Relaxed structures from a DFT study of these cases:
- bis(acetylacetonato)dioxomolybdenum adsorbed on amorphous Ta2O5 with 4.7 OH per nm²
- the reaction O-H* + MoO2(acac)2 → O-MoO2(acac)* + Hacac (MoO2(acac)2 = bis(acetylacetonato)dioxomolybdenum) on amorphous Ta2O5 with 4.7 OH per nm²
- the reaction O-H* + MoO2(acac)2 → O-MoO(OH)(acac)2* (MoO2(acac)2 = bis(acetylacetonato)dioxomolybdenum) on amorphous Ta2O5 with 4.7 OH per nm²

They can include metastable forms and reference structures, such as a clean host or a free molecule. Learned potentials proposed many of the starting structures, and made any amorphous part.

A slab (C5H18MoO70Ta24), relaxed in r2SCAN+rVV10 with the first 49 atoms held:
118
Lattice="11.1278 0 0 -0.443 11.4116 0 0 0 35" pbc="T T F"
H 3.724 9.519 6
H 2.882 7.387 6.176
O 2.842 9.295 6.318
O 2.924 6.495 6.567
H 0.595 9.244 6.573
H 1.854 0.684 7.546
O 0.745 9.534 7.479
H 6.773 5.905 7.679
O 9.882 7.999 7.74
O 7.698 6.181 7.752
O 4.599 10.292 7.785
O 2.536 0.328 8.125
O 4.84 5.154 8.054
Ta 2.679 9.712 8.248
Ta 3.183 6.081 8.387
O 7.596 0.341 8.471
O 9.711 10.951 8.577
H 5.228 4.592 8.747
O 1.61 5.16 8.701
O 10.525 2.332 8.774
O 10.202 5.142 8.752
Ta 9.133 6.652 8.841
O 3.209 7.957 8.753
Ta 5.841 0.005 9.033
O 1.934 2.64 8.963
Ta 10.502 9.309 9.037
O 4.866 1.625 9.154
Ta 9.224 1.087 9.33
Ta 0.372 3.85 9.551
O 7.918 2.576 9.663
O 1.227 9.526 9.707
Ta 3.028 1.444 9.814
O 8.508 8.423 9.819
O 3.427 10.754 9.916
O -0.254 7.551 10.129
O 3.652 5.792 10.381
O 8.093 5.994 10.474
O 5.946 4.169 10.618
O 5.814 10.594 10.649
Ta 7.89 4.029 10.814
O 9.86 3.814 10.904
O 9.649 0.663 11.041
O 5.704 8.032 10.97
O 10.435 9.963 11.014
O 1.763 1.004 11.234
O 3.557 2.826 11.165
O 1.224 3.877 11.188
Ta 7.494 7.897 11.373
O 2.809 8.551 11.393
Ta 0.795 8.455 11.535
Ta 4.328 4.605 11.559
Ta 4.376 9.512 11.609
Ta 0.249 0.007 12.206
O 1.253 6.783 12.438
O 7.687 9.42 12.45
O 3.806 11.199 12.538
O -0.029 2.021 12.568
O 7.976 3.535 12.575
O 10.164 8.062 12.641
Ta 1.95 2.728 12.728
O 0.985 9.975 12.723
O 5.388 5.423 12.932
Ta 9.997 3.547 13.007
O 2.902 4.631 12.977
O 7.673 6.812 12.998
O 10.008 5.395 13.066
O 4.803 8.951 13.352
O 3.582 2.319 13.684
O 9.744 11.104 13.693
O 1.668 0.869 13.771
O 0.793 3.895 13.864
Ta 1.665 5.856 14.005
Ta 3.533 0.407 14.109
Ta 9.632 7.029 14.071
Ta 8.221 10.168 14.129
O 6.769 11.378 14.197
Ta 6.517 5.885 14.362
O 3.018 7.055 14.484
O 9.3 3.028 14.662
O 0.153 6.834 14.887
O 8.657 8.506 14.942
O 2.94 10.069 14.974
O 8.379 5.717 15.174
Ta 4.059 8.533 15.161
O 5.641 7.175 15.27
O 4.91 0.845 15.45
O 6.439 4.261 15.36
H -0.305 11.399 15.871
Ta 6.644 0.4 16.015
Ta 8.207 3.848 16.046
O 1.74 5.182 15.998
O 5.472 9.753 16.076
O 8.093 10.765 16.121
O 7.485 2.045 16.322
O 10.205 4.34 16.608
H 8.272 10.12 16.811
O 3.512 8.08 16.943
H 0.839 10.484 16.891
C 0.148 11.324 16.862
H 5.637 9.433 16.972
O 0.488 2.241 17.12
C 1.267 1.201 17.171
Mo 0.767 4.254 17.18
H 3.149 7.243 17.246
H 3.171 0.328 17.546
C 2.609 1.249 17.497
H 5.251 2.909 17.544
H 10.463 11.172 17.575
O 2.615 3.562 17.842
C 3.226 2.454 17.875
O 7.948 4.294 17.884
O 6.115 11.362 17.922
C 4.63 2.514 18.355
H 7.064 0.505 18.522
H 8.65 4.588 18.471
H 5.001 1.534 18.639
O 0.642 5.092 18.64
H 4.702 3.221 19.181

A slab (C10H26MoO72Ta24), relaxed in r2SCAN+rVV10 with the first 49 atoms held:
133
Lattice="11.1278 0 0 -0.443 11.4116 0 0 0 35" pbc="T T F"
H 3.724 9.519 6
H 2.882 7.387 6.176
O 2.842 9.295 6.318
O 2.924 6.495 6.567
H 0.595 9.244 6.573
H 1.854 0.684 7.546
O 0.745 9.534 7.479
H 6.773 5.905 7.679
O 9.882 7.999 7.74
O 7.698 6.181 7.752
O 4.599 10.292 7.785
O 2.536 0.328 8.125
O 4.84 5.154 8.054
Ta 2.679 9.712 8.248
Ta 3.183 6.081 8.387
O 7.596 0.341 8.471
O 9.711 10.951 8.577
H 5.228 4.592 8.747
O 1.61 5.16 8.701
O 10.525 2.332 8.774
O 10.202 5.142 8.752
Ta 9.133 6.652 8.841
O 3.209 7.957 8.753
Ta 5.841 0.005 9.033
O 1.934 2.64 8.963
Ta 10.502 9.309 9.037
O 4.866 1.625 9.154
Ta 9.224 1.087 9.33
Ta 0.372 3.85 9.551
O 7.918 2.576 9.663
O 1.227 9.526 9.707
Ta 3.028 1.444 9.814
O 8.508 8.423 9.819
O 3.427 10.754 9.916
O -0.254 7.551 10.129
O 3.652 5.792 10.381
O 8.093 5.994 10.474
O 5.946 4.169 10.618
O 5.814 10.594 10.649
Ta 7.89 4.029 10.814
O 9.86 3.814 10.904
O 9.649 0.663 11.041
O 5.704 8.032 10.97
O 10.435 9.963 11.014
O 1.763 1.004 11.234
O 3.557 2.826 11.165
O 1.224 3.877 11.188
Ta 7.494 7.897 11.373
O 2.809 8.551 11.393
Ta 4.326 4.612 11.555
Ta 0.794 8.417 11.561
Ta 4.364 9.523 11.566
Ta -0.219 11.404 12.224
O 1.258 6.783 12.448
O -0.042 2.027 12.547
O 7.696 9.391 12.487
O 3.784 11.161 12.522
O 8.002 3.518 12.587
Ta 1.947 2.719 12.717
O 10.199 8.078 12.709
O 0.989 9.984 12.721
O 5.373 5.522 12.87
Ta 10.039 3.582 12.984
O 2.92 4.598 12.967
O 9.976 5.418 12.981
O 7.696 6.81 12.99
O 4.861 8.973 13.328
O 3.569 2.255 13.65
O 9.692 11.103 13.705
O 1.608 0.867 13.776
O 0.789 3.906 13.854
Ta 3.456 0.35 14.081
Ta 1.762 5.839 14.064
Ta 9.635 6.993 14.08
Ta 8.18 10.153 14.188
Ta 6.509 5.905 14.321
O 6.699 11.297 14.254
O 3.046 7.146 14.398
O 9.389 3.109 14.735
O 0.135 6.654 14.918
O 2.874 10.004 14.939
O 8.672 8.468 14.976
Ta 4.151 8.596 15.065
O 6.272 4.213 15.204
O 8.33 5.636 15.151
O 5.669 7.176 15.271
O 4.746 0.772 15.484
Ta 7.964 3.637 15.848
O 2.28 5.229 15.875
H 0.716 0.146 16.026
Ta 6.432 0.198 16.105
O 5.361 9.711 16.067
O 7.977 10.678 16.213
O 7.339 1.933 16.252
H 1.865 4.479 16.307
H 2.2 0.765 16.834
H 2.968 6.985 16.796
O 3.479 7.81 16.931
H 10.419 9.411 16.908
H 8.14 10.006 16.88
C 1.288 0.177 16.954
H 9.598 7.271 17.298
H 10.829 5.978 17.377
C 0.241 9.196 17.378
C 1.185 10.22 17.444
H 5.294 9.028 17.502
O 8.506 4.165 17.583
H 0.667 0.678 17.705
H 8.667 5.085 17.81
C 10.47 6.899 17.837
C 0.457 7.901 17.852
O 6.274 0.101 18.002
O 2.339 10.07 17.967
O 1.535 7.456 18.366
O 5.102 8.833 18.462
H 5.572 10.752 18.547
H 10.204 6.681 18.876
Mo 3.315 8.485 18.918
O 3.59 7.125 19.847
H 5.134 1.246 19.954
O 3.991 10.112 20.105
O 1.744 8.889 20.327
H 10.333 9.655 20.501
C 3.377 11.131 20.583
C 1.279 9.982 20.783
C 2.011 11.165 20.836
C 4.7 0.885 20.89
H 2.006 0.649 21.241
C -0.116 9.904 21.32
H 4.159 1.688 21.385
H 5.533 0.556 21.514
H 10.697 10.838 21.779
H -0.179 9.094 22.048

A slab (H12O66Ta24), relaxed in r2SCAN+rVV10 with the first 49 atoms held:
102
Lattice="11.1278 0 0 -0.443 11.4116 0 0 0 35" pbc="T T F"
H 3.724 9.519 6
H 2.882 7.387 6.176
O 2.842 9.295 6.318
O 2.924 6.495 6.567
H 0.595 9.244 6.573
H 1.854 0.684 7.546
O 0.745 9.534 7.479
H 6.773 5.905 7.679
O 9.882 7.999 7.74
O 7.698 6.181 7.752
O 4.599 10.292 7.785
O 2.536 0.328 8.125
O 4.84 5.154 8.054
Ta 2.679 9.712 8.248
Ta 3.183 6.081 8.387
O 7.596 0.341 8.471
O 9.711 10.951 8.577
H 5.228 4.592 8.747
O 1.61 5.16 8.701
O 10.525 2.332 8.774
O 10.202 5.142 8.752
Ta 9.133 6.652 8.841
O 3.209 7.957 8.753
Ta 5.841 0.005 9.033
O 1.934 2.64 8.963
Ta 10.502 9.309 9.037
O 4.866 1.625 9.154
Ta 9.224 1.087 9.33
Ta 0.372 3.85 9.551
O 7.918 2.576 9.663
O 1.227 9.526 9.707
Ta 3.028 1.444 9.814
O 8.508 8.423 9.819
O 3.427 10.754 9.916
O -0.254 7.551 10.128
O 3.652 5.792 10.381
O 8.093 5.994 10.474
O 5.946 4.169 10.618
O 5.814 10.594 10.649
Ta 7.89 4.029 10.814
O 9.86 3.814 10.904
O 9.649 0.663 11.041
O 5.704 8.032 10.97
O 10.435 9.963 11.014
O 1.763 1.004 11.234
O 3.557 2.826 11.165
O 1.224 3.877 11.188
Ta 7.494 7.897 11.373
O 2.809 8.551 11.393
Ta 4.31 4.602 11.552
Ta 0.813 8.41 11.566
Ta 4.364 9.528 11.561
Ta -0.217 11.389 12.237
O 1.334 6.795 12.494
O 7.691 9.406 12.463
O 3.804 11.208 12.5
O -0.049 2.021 12.588
O 7.998 3.519 12.589
Ta 1.927 2.745 12.715
O 10.259 8.059 12.74
O 1.011 9.978 12.716
O 2.893 4.658 12.916
O 5.382 5.474 12.898
Ta 10.022 3.596 12.983
O 9.923 5.431 13.008
O 7.693 6.834 13.025
O 4.839 8.971 13.3
O 3.564 2.377 13.688
O 9.693 11.025 13.679
O 1.678 0.886 13.767
O 0.761 3.954 13.811
O 7.282 0.202 14.077
Ta 3.552 0.456 14.061
Ta 1.751 5.845 14.13
Ta 9.645 7.028 14.118
Ta 8.102 10.189 14.178
Ta 6.498 5.897 14.327
O 2.869 7.375 14.633
O 9.394 3.151 14.774
O 0.138 6.551 14.983
O 8.688 8.497 14.956
Ta 4.151 8.618 15.082
O 3.102 10.194 15.062
O 8.339 5.683 15.188
O 4.984 0.959 15.3
O 6.329 4.234 15.281
O 5.576 7.118 15.282
O 6.221 9.693 15.445
H 3.235 4.199 15.572
O 2.623 4.94 15.586
Ta 6.662 0.437 15.936
Ta 8.078 3.802 15.932
O 8.234 11.014 16.14
H 6.526 9.182 16.208
H 9.401 0.213 16.304
O 7.454 2.082 16.477
O 4.225 8.666 17.046
H 4.479 7.872 17.524
O 8.647 4.356 17.645
O 5.603 11.136 17.578
H 5.079 10.325 17.694
H 8.676 3.837 18.452

A slab (C10H26MoO72Ta24), relaxed in r2SCAN+rVV10 with the first 49 atoms held:
133
Lattice="11.1278 0 0 -0.443 11.4116 0 0 0 35" pbc="T T F"
H 3.724 9.519 6
H 2.882 7.387 6.176
O 2.842 9.295 6.318
O 2.924 6.495 6.567
H 0.595 9.244 6.573
H 1.854 0.684 7.546
O 0.745 9.534 7.479
H 6.773 5.905 7.679
O 9.882 7.999 7.74
O 7.698 6.181 7.752
O 4.599 10.292 7.785
O 2.536 0.328 8.125
O 4.84 5.154 8.054
Ta 2.679 9.712 8.248
Ta 3.183 6.081 8.387
O 7.596 0.341 8.471
O 9.711 10.951 8.577
H 5.228 4.592 8.747
O 1.61 5.16 8.701
O 10.525 2.332 8.774
O 10.202 5.142 8.752
Ta 9.133 6.652 8.841
O 3.209 7.957 8.753
Ta 5.841 0.005 9.033
O 1.934 2.64 8.963
Ta 10.502 9.309 9.037
O 4.866 1.625 9.154
Ta 9.224 1.087 9.33
Ta 0.372 3.85 9.551
O 7.918 2.576 9.663
O 1.227 9.526 9.707
Ta 3.028 1.444 9.814
O 8.508 8.423 9.819
O 3.427 10.754 9.916
O -0.254 7.551 10.128
O 3.652 5.792 10.381
O 8.093 5.994 10.474
O 5.946 4.169 10.618
O 5.814 10.594 10.649
Ta 7.89 4.029 10.814
O 9.86 3.814 10.904
O 9.649 0.663 11.041
O 5.704 8.032 10.97
O 10.435 9.963 11.014
O 1.763 1.004 11.234
O 3.557 2.826 11.165
O 1.224 3.877 11.188
Ta 7.494 7.897 11.373
O 2.809 8.551 11.393
Ta 4.332 4.603 11.548
Ta 0.819 8.481 11.534
Ta 4.333 9.592 11.633
Ta 0.211 0.002 12.247
O -0.06 2.033 12.537
O 1.365 6.783 12.465
O 7.709 9.385 12.48
O 8.006 3.575 12.601
Ta 1.945 2.678 12.704
O 10.326 8.057 12.748
O 1.004 9.982 12.715
O 3.7 11.098 12.679
O 5.429 5.391 12.927
Ta 10.052 3.609 12.953
O 2.946 4.623 12.962
O 10.016 5.442 12.958
O 7.745 6.805 13.029
O 4.853 8.849 13.307
O 1.615 0.866 13.665
O 9.711 11.009 13.682
O 3.503 2.331 13.79
O 0.801 3.93 13.806
Ta 1.741 5.847 13.984
O 7.338 0.175 14.079
Ta 9.67 7.014 14.101
Ta 8.137 10.161 14.197
Ta 3.438 0.42 14.324
Ta 6.59 5.795 14.339
O 9.423 3.072 14.709
O 2.977 7.126 14.696
O 0.189 6.529 14.953
O 8.746 8.461 14.978
Ta 4.236 8.488 15.091
O 3.155 10.007 15.089
O 8.451 5.619 15.174
O 5.073 0.886 15.263
H 3.208 3.862 15.312
O 5.702 7.024 15.313
O 6.449 4.204 15.392
O 6.225 9.619 15.424
O 2.714 4.622 15.679
Ta 6.738 0.393 15.95
Ta 8.239 3.726 15.965
O 2.474 0.891 16.123
O 8.251 10.937 16.14
H 6.57 9.127 16.182
H 9.45 0.152 16.267
O 10.824 1.107 16.273
O 7.523 2.026 16.502
O 1.207 3.312 16.815
C 2.232 4.239 17.024
Mo 1.137 1.446 17.144
H 0.809 5.864 17.062
O 4.316 8.528 17.068
H 4.787 7.813 17.506
O 9.045 4.163 17.603
C 1.653 5.498 17.644
H 10.373 8.739 17.645
O 5.653 11.076 17.588
H 2.417 6.274 17.704
H 5.101 10.278 17.666
C 3.39 3.696 17.784
H 4.285 4.305 17.768
H 9.73 3.598 18.023
O 0.474 11.109 18.118
C 3.345 2.617 18.594
H 1.316 5.25 18.649
O 10.684 2.071 18.657
C 10.577 9.077 18.666
C 10.568 10.57 18.664
O 2.268 1.851 18.766
H 0.441 8.711 18.936
H 4.842 1.186 19.082
C 9.862 1.283 19.218
H 7.871 1.988 19.168
C 9.517 11.289 19.204
H 5.358 2.871 19.296
H 9.823 8.661 19.33
C 4.523 2.179 19.405
H 8.715 10.732 19.667
C 8.679 1.901 19.902
H 8.923 2.9 20.257
H 4.238 2.114 20.457
H 8.317 1.283 20.722

A slab (C10H26MoO72Ta24), relaxed in r2SCAN+rVV10 with the first 49 atoms held:
133
Lattice="11.1278 0 0 -0.443 11.4116 0 0 0 35" pbc="T T F"
H 3.724 9.519 6
H 2.882 7.387 6.176
O 2.842 9.295 6.318
O 2.924 6.495 6.567
H 0.595 9.244 6.573
H 1.854 0.684 7.546
O 0.745 9.534 7.479
H 6.773 5.905 7.679
O 9.882 7.999 7.74
O 7.698 6.181 7.752
O 4.599 10.292 7.785
O 2.536 0.328 8.125
O 4.84 5.154 8.054
Ta 2.679 9.712 8.248
Ta 3.183 6.081 8.387
O 7.596 0.341 8.471
O 9.711 10.951 8.577
H 5.228 4.592 8.747
O 1.61 5.16 8.701
O 10.525 2.332 8.774
O 10.202 5.142 8.752
Ta 9.133 6.652 8.841
O 3.209 7.957 8.753
Ta 5.841 0.005 9.033
O 1.934 2.64 8.963
Ta 10.502 9.309 9.037
O 4.866 1.625 9.154
Ta 9.224 1.087 9.33
Ta 0.372 3.85 9.551
O 7.918 2.576 9.663
O 1.227 9.526 9.707
Ta 3.028 1.444 9.814
O 8.508 8.423 9.819
O 3.427 10.754 9.916
O -0.254 7.551 10.128
O 3.652 5.792 10.381
O 8.093 5.994 10.474
O 5.946 4.169 10.618
O 5.814 10.594 10.649
Ta 7.89 4.029 10.814
O 9.86 3.814 10.904
O 9.649 0.663 11.041
O 5.704 8.032 10.97
O 10.435 9.963 11.014
O 1.763 1.004 11.234
O 3.557 2.826 11.165
O 1.224 3.877 11.188
Ta 7.494 7.897 11.373
O 2.809 8.551 11.393
Ta 4.331 4.603 11.548
Ta 0.819 8.481 11.534
Ta 4.333 9.593 11.634
Ta 0.211 0.002 12.247
O -0.06 2.034 12.537
O 1.364 6.783 12.463
O 7.708 9.385 12.479
O 8.006 3.575 12.601
Ta 1.945 2.678 12.705
O 10.325 8.057 12.747
O 1.003 9.981 12.715
O 3.699 11.097 12.681
O 5.429 5.39 12.926
Ta 10.051 3.609 12.953
O 2.946 4.622 12.962
O 10.016 5.442 12.958
O 7.745 6.804 13.029
O 4.854 8.848 13.307
O 1.614 0.866 13.666
O 9.711 11.01 13.682
O 3.503 2.331 13.791
O 0.801 3.93 13.806
Ta 1.74 5.847 13.983
O 7.338 0.177 14.079
Ta 9.669 7.015 14.1
Ta 8.136 10.163 14.197
Ta 3.437 0.419 14.327
Ta 6.591 5.794 14.339
O 9.423 3.073 14.71
O 2.977 7.126 14.694
O 0.188 6.53 14.952
O 8.745 8.461 14.977
Ta 4.236 8.487 15.091
O 3.155 10.006 15.091
O 8.451 5.62 15.174
O 5.072 0.885 15.264
H 3.207 3.865 15.313
O 5.702 7.023 15.311
O 6.449 4.203 15.391
O 6.226 9.621 15.423
O 2.711 4.624 15.678
Ta 6.738 0.394 15.95
Ta 8.24 3.726 15.966
O 2.472 0.889 16.125
O 8.25 10.938 16.14
H 6.572 9.129 16.181
H 9.451 0.151 16.269
O 10.824 1.106 16.277
O 7.522 2.027 16.503
O 1.206 3.313 16.814
C 2.228 4.243 17.024
Mo 1.137 1.446 17.148
H 0.799 5.862 17.059
O 4.323 8.521 17.067
H 4.797 7.808 17.504
O 9.045 4.165 17.602
C 1.645 5.501 17.64
O 5.654 11.076 17.589
H 2.406 6.28 17.698
H 10.497 8.722 17.685
H 5.102 10.279 17.668
C 3.388 3.704 17.784
H 4.28 4.317 17.767
H 9.73 3.599 18.024
O 0.473 11.118 18.132
C 3.346 2.625 18.595
H 1.31 5.254 18.647
O 10.68 2.075 18.658
C 10.599 9.084 18.713
C 10.57 10.577 18.684
O 2.272 1.856 18.766
H 4.846 1.197 19.083
H 0.439 8.74 19.079
C 9.857 1.289 19.219
H 7.864 1.988 19.162
C 9.514 11.296 19.212
H 5.36 2.883 19.295
H 9.796 8.668 19.317
C 4.526 2.19 19.404
H 8.712 10.74 19.677
C 8.671 1.907 19.897
H 8.91 2.91 20.248
H 4.242 2.126 20.457
H 8.309 1.293 20.719
